Relaxed structures: F-43m BP(110) on Fm-3m BaS(100)

7 cells of BP(110) on 5 of BaS(100), with [001] along [011]; the film is strained by +0.8% and −0.2% in the plane and +0.1% along its normal. The learned potential PET-MAD placed the film on the substrate, for up to three pairs of terminations. DFT then relaxed up to 6 Å on each side of the interface, with the rest of the substrate held and the rest of the film rigid, and the same atoms of each slab alone.

The interface (98 B, 30 Ba, 98 P and 30 S atoms), relaxed in r2SCAN+rVV10:
256
Lattice="4.517 0 0 0 22.585 0 0 0 53.76" pbc="T T F"
S 0.002 0.002 6.759
Ba 2.262 2.259 6.753
S 0.002 4.519 6.759
Ba 2.262 6.776 6.753
S 0.002 9.036 6.759
Ba 2.262 11.293 6.753
S 0.002 13.553 6.759
Ba 2.262 15.81 6.753
S 0.002 18.07 6.759
Ba 2.262 20.327 6.753
Ba 0.004 0.004 9.893
S 2.26 2.264 9.885
Ba 0.004 4.521 9.893
S 2.26 6.781 9.885
Ba 0.004 9.038 9.893
S 2.26 11.298 9.885
Ba 0.004 13.555 9.893
S 2.26 15.815 9.885
Ba 0.004 18.072 9.893
S 2.26 20.332 9.885
S 0 0 13.102
Ba 2.259 2.259 13.102
S 0 4.517 13.102
Ba 2.259 6.775 13.102
S 0 9.034 13.102
Ba 2.259 11.292 13.102
S 0 13.551 13.102
Ba 2.259 15.809 13.102
S 0 18.068 13.102
Ba 2.259 20.326 13.102
Ba 0 0 16.296
S 2.259 2.259 16.296
Ba 0 4.517 16.296
S 2.259 6.775 16.296
Ba 0 9.034 16.296
S 2.259 11.292 16.296
Ba 0 13.551 16.296
S 2.259 15.809 16.296
Ba 0 18.068 16.296
S 2.259 20.326 16.296
Ba 2.237 2.268 19.521
Ba 2.236 6.766 19.524
S 4.497 9.042 19.506
Ba 2.236 11.297 19.536
S 4.498 13.539 19.536
Ba 2.238 15.809 19.51
S 4.498 18.08 19.533
Ba 2.236 20.323 19.537
S 4.498 22.575 19.507
S 4.497 4.518 19.551
S 2.231 15.812 22.645
Ba 4.451 0.018 22.67
S 2.229 2.244 22.689
S 2.227 6.79 22.7
Ba 4.446 9.02 22.668
Ba 4.463 13.587 22.736
Ba 4.462 18.033 22.727
Ba 4.47 4.514 22.781
S 2.226 11.283 22.789
S 2.228 20.335 22.797
P 0.688 2.881 25.855
P 0.689 6.085 25.855
P 0.719 9.318 25.858
P 0.706 12.56 25.856
P 0.679 15.775 25.853
P 0.707 18.992 25.855
P 0.717 22.234 25.858
B 1.688 10.942 26.212
B 1.689 20.61 26.209
B 1.658 1.271 26.267
B 1.631 4.483 26.327
B 1.661 7.695 26.262
B 1.639 14.172 26.308
B 1.64 17.379 26.305
P 3.045 20.612 27.55
P 3.042 1.264 27.569
B 4.141 2.878 27.583
P 3.038 4.483 27.591
B 4.141 6.088 27.582
P 3.042 7.702 27.567
B 4.143 9.319 27.563
P 3.045 10.94 27.55
B 4.143 12.559 27.572
P 3.039 14.168 27.583
B 4.14 15.775 27.587
P 3.039 17.383 27.582
B 4.143 18.992 27.57
B 4.143 22.233 27.563
B 1.88 1.257 29.187
P 0.756 2.87 29.181
B 1.877 4.483 29.203
P 0.756 6.096 29.181
B 1.881 7.709 29.186
P 0.758 9.323 29.168
B 1.884 10.936 29.176
P 0.758 12.549 29.174
B 1.879 14.162 29.198
P 0.756 15.775 29.184
B 1.879 17.388 29.197
P 0.758 19.002 29.172
B 1.884 20.615 29.175
P 0.758 22.228 29.168
P 3.021 1.255 30.785
B 4.146 2.868 30.789
P 3.023 4.483 30.791
B 4.147 6.098 30.788
P 3.021 7.711 30.784
B 4.149 9.323 30.782
P 3.021 10.935 30.78
B 4.148 12.547 30.785
P 3.022 14.161 30.789
B 4.146 15.776 30.79
P 3.022 17.39 30.788
B 4.148 19.004 30.784
P 3.021 20.616 30.78
B 4.149 22.227 30.782
B 1.888 1.257 32.388
P 0.761 2.87 32.388
B 1.888 4.483 32.388
P 0.761 6.096 32.388
B 1.888 7.71 32.388
P 0.761 9.323 32.388
B 1.888 10.936 32.388
P 0.761 12.549 32.388
B 1.888 14.162 32.388
P 0.761 15.776 32.388
B 1.888 17.389 32.388
P 0.761 19.002 32.388
B 1.888 20.615 32.388
P 0.761 22.229 32.388
P 3.02 1.257 33.99
B 4.146 2.87 33.991
P 3.02 4.483 33.99
B 4.146 6.096 33.991
P 3.02 7.71 33.99
B 4.146 9.323 33.991
P 3.02 10.936 33.99
B 4.146 12.549 33.991
P 3.02 14.163 33.99
B 4.146 15.776 33.991
P 3.02 17.389 33.99
B 4.146 19.002 33.991
P 3.02 20.615 33.99
B 4.146 22.228 33.991
B 1.888 1.257 35.593
P 0.761 2.87 35.593
B 1.888 4.483 35.593
P 0.761 6.096 35.593
B 1.888 7.71 35.593
P 0.761 9.323 35.593
B 1.888 10.936 35.593
P 0.761 12.549 35.593
B 1.888 14.162 35.593
P 0.761 15.776 35.593
B 1.888 17.389 35.593
P 0.761 19.002 35.593
B 1.888 20.615 35.593
P 0.761 22.229 35.593
P 3.02 1.257 37.195
B 4.146 2.87 37.196
P 3.02 4.483 37.195
B 4.146 6.096 37.196
P 3.02 7.71 37.195
B 4.146 9.323 37.196
P 3.02 10.936 37.195
B 4.146 12.549 37.196
P 3.02 14.163 37.195
B 4.146 15.776 37.196
P 3.02 17.389 37.195
B 4.146 19.002 37.196
P 3.02 20.615 37.195
B 4.146 22.228 37.196
B 1.888 1.257 38.798
P 0.761 2.87 38.798
B 1.888 4.483 38.798
P 0.761 6.096 38.798
B 1.888 7.71 38.798
P 0.761 9.323 38.798
B 1.888 10.936 38.798
P 0.761 12.549 38.798
B 1.888 14.162 38.798
P 0.761 15.776 38.798
B 1.888 17.389 38.798
P 0.761 19.002 38.798
B 1.888 20.615 38.798
P 0.761 22.229 38.798
P 3.02 1.257 40.4
B 4.146 2.87 40.401
P 3.02 4.483 40.4
B 4.146 6.096 40.401
P 3.02 7.71 40.4
B 4.146 9.323 40.401
P 3.02 10.936 40.4
B 4.146 12.549 40.401
P 3.02 14.163 40.4
B 4.146 15.776 40.401
P 3.02 17.389 40.4
B 4.146 19.002 40.401
P 3.02 20.615 40.4
B 4.146 22.228 40.401
B 1.888 1.257 42.004
P 0.761 2.87 42.003
B 1.888 4.483 42.004
P 0.761 6.096 42.003
B 1.888 7.71 42.004
P 0.761 9.323 42.003
B 1.888 10.936 42.004
P 0.761 12.549 42.003
B 1.888 14.162 42.004
P 0.761 15.776 42.003
B 1.888 17.389 42.004
P 0.761 19.002 42.003
B 1.888 20.615 42.004
P 0.761 22.229 42.003
P 3.017 1.257 43.607
B 4.144 2.87 43.596
P 3.017 4.483 43.607
B 4.144 6.096 43.596
P 3.017 7.71 43.607
B 4.144 9.323 43.596
P 3.017 10.936 43.607
B 4.144 12.549 43.596
P 3.017 14.163 43.607
B 4.144 15.776 43.596
P 3.017 17.389 43.607
B 4.144 19.002 43.596
P 3.017 20.616 43.607
B 4.144 22.228 43.596
B 1.892 1.256 45.227
P 0.791 2.87 45.207
B 1.892 4.483 45.227
P 0.791 6.097 45.207
B 1.892 7.709 45.227
P 0.791 9.323 45.207
B 1.892 10.935 45.227
P 0.791 12.55 45.207
B 1.892 14.162 45.227
P 0.791 15.776 45.207
B 1.892 17.388 45.227
P 0.791 19.002 45.207
B 1.892 20.615 45.227
P 0.791 22.229 45.207
B 3.912 2.871 46.479
B 3.912 6.097 46.479
B 3.912 9.324 46.479
B 3.912 12.55 46.479
B 3.912 15.777 46.479
B 3.912 19.003 46.479
B 3.912 22.229 46.479
P 2.975 1.256 46.945
P 2.975 4.483 46.945
P 2.975 7.709 46.945
P 2.975 10.936 46.945
P 2.975 14.162 46.945
P 2.975 17.389 46.945
P 2.975 20.615 46.945

The strained slab of F-43m BP(110) alone (98 B and 98 P atoms), relaxed in r2SCAN+rVV10:
196
Lattice="4.517 0 0 0 22.585 0 0 0 34.56" pbc="T T F"
P 0.674 2.871 6.726
P 0.673 6.097 6.725
P 0.673 9.323 6.726
P 0.673 12.549 6.726
P 0.672 15.776 6.726
P 0.672 19.002 6.725
P 0.673 22.228 6.726
B 1.61 1.257 7.199
B 1.611 4.484 7.198
B 1.611 7.71 7.198
B 1.612 10.936 7.198
B 1.61 14.163 7.198
B 1.61 17.39 7.198
B 1.61 20.615 7.199
P 3.019 1.258 8.462
B 4.118 2.871 8.454
P 3.019 4.484 8.462
B 4.117 6.098 8.453
P 3.019 7.711 8.461
B 4.117 9.324 8.454
P 3.019 10.937 8.462
B 4.117 12.551 8.455
P 3.018 14.164 8.462
B 4.117 15.777 8.454
P 3.018 17.39 8.461
B 4.117 19.003 8.453
P 3.019 20.617 8.461
B 4.117 22.23 8.454
B 1.856 1.258 10.078
P 0.733 2.871 10.06
B 1.857 4.484 10.077
P 0.732 6.097 10.06
B 1.856 7.71 10.077
P 0.733 9.324 10.06
B 1.856 10.938 10.078
P 0.733 12.551 10.06
B 1.857 14.164 10.078
P 0.733 15.777 10.06
B 1.856 17.391 10.077
P 0.732 19.004 10.059
B 1.857 20.617 10.077
P 0.732 22.23 10.061
P 2.996 1.258 11.671
B 4.122 2.871 11.67
P 2.996 4.484 11.671
B 4.122 6.098 11.669
P 2.996 7.711 11.671
B 4.123 9.324 11.669
P 2.996 10.937 11.672
B 4.122 12.551 11.67
P 2.996 14.164 11.672
B 4.122 15.778 11.669
P 2.996 17.391 11.671
B 4.123 19.004 11.669
P 2.996 20.617 11.671
B 4.122 22.23 11.67
B 1.861 1.258 13.273
P 0.734 2.871 13.273
B 1.861 4.484 13.273
P 0.734 6.098 13.273
B 1.861 7.711 13.273
P 0.734 9.324 13.273
B 1.861 10.937 13.273
P 0.734 12.55 13.273
B 1.861 14.164 13.273
P 0.734 15.777 13.273
B 1.861 17.39 13.273
P 0.734 19.003 13.273
B 1.861 20.616 13.273
P 0.734 22.23 13.273
P 2.993 1.258 14.875
B 4.119 2.871 14.876
P 2.993 4.484 14.875
B 4.119 6.098 14.876
P 2.993 7.711 14.875
B 4.119 9.324 14.876
P 2.993 10.937 14.875
B 4.119 12.55 14.876
P 2.993 14.164 14.875
B 4.119 15.777 14.876
P 2.993 17.39 14.875
B 4.119 19.003 14.876
P 2.993 20.616 14.875
B 4.119 22.23 14.876
B 1.861 1.258 16.478
P 0.734 2.871 16.478
B 1.861 4.484 16.478
P 0.734 6.098 16.478
B 1.861 7.711 16.478
P 0.734 9.324 16.478
B 1.861 10.937 16.478
P 0.734 12.55 16.478
B 1.861 14.164 16.478
P 0.734 15.777 16.478
B 1.861 17.39 16.478
P 0.734 19.003 16.478
B 1.861 20.616 16.478
P 0.734 22.23 16.478
P 2.993 1.258 18.08
B 4.119 2.871 18.081
P 2.993 4.484 18.08
B 4.119 6.098 18.081
P 2.993 7.711 18.08
B 4.119 9.324 18.081
P 2.993 10.937 18.08
B 4.119 12.55 18.081
P 2.993 14.164 18.08
B 4.119 15.777 18.081
P 2.993 17.39 18.08
B 4.119 19.003 18.081
P 2.993 20.616 18.08
B 4.119 22.23 18.081
B 1.861 1.258 19.683
P 0.734 2.871 19.683
B 1.861 4.484 19.683
P 0.734 6.098 19.683
B 1.861 7.711 19.683
P 0.734 9.324 19.683
B 1.861 10.937 19.683
P 0.734 12.55 19.683
B 1.861 14.164 19.683
P 0.734 15.777 19.683
B 1.861 17.39 19.683
P 0.734 19.003 19.683
B 1.861 20.616 19.683
P 0.734 22.23 19.683
P 2.993 1.258 21.285
B 4.119 2.871 21.286
P 2.993 4.484 21.285
B 4.119 6.098 21.286
P 2.993 7.711 21.285
B 4.119 9.324 21.286
P 2.993 10.937 21.285
B 4.119 12.55 21.286
P 2.993 14.164 21.285
B 4.119 15.777 21.286
P 2.993 17.39 21.285
B 4.119 19.003 21.286
P 2.993 20.616 21.285
B 4.119 22.23 21.286
B 1.861 1.258 22.888
P 0.734 2.871 22.888
B 1.861 4.484 22.888
P 0.734 6.098 22.888
B 1.861 7.711 22.888
P 0.734 9.324 22.888
B 1.861 10.937 22.888
P 0.734 12.55 22.888
B 1.861 14.164 22.888
P 0.734 15.777 22.888
B 1.861 17.39 22.888
P 0.734 19.003 22.888
B 1.861 20.616 22.888
P 0.734 22.23 22.888
P 2.99 1.258 24.492
B 4.117 2.871 24.48
P 2.99 4.484 24.492
B 4.117 6.097 24.48
P 2.99 7.711 24.492
B 4.117 9.324 24.48
P 2.99 10.937 24.492
B 4.117 12.55 24.48
P 2.99 14.164 24.492
B 4.117 15.777 24.48
P 2.99 17.39 24.492
B 4.117 19.003 24.48
P 2.99 20.617 24.492
B 4.117 22.23 24.48
B 1.865 1.257 26.112
P 0.764 2.871 26.091
B 1.865 4.484 26.112
P 0.764 6.098 26.091
B 1.865 7.71 26.112
P 0.764 9.324 26.091
B 1.865 10.937 26.112
P 0.764 12.551 26.091
B 1.865 14.163 26.112
P 0.764 15.777 26.091
B 1.865 17.389 26.112
P 0.764 19.003 26.091
B 1.865 20.616 26.112
P 0.764 22.23 26.091
B 3.885 2.872 27.364
B 3.885 6.098 27.364
B 3.885 9.325 27.364
B 3.885 12.551 27.364
B 3.885 15.778 27.364
B 3.885 19.004 27.364
B 3.885 22.23 27.364
P 2.948 1.258 27.83
P 2.948 4.484 27.83
P 2.948 7.71 27.83
P 2.948 10.937 27.83
P 2.948 14.163 27.83
P 2.948 17.39 27.83
P 2.948 20.616 27.83
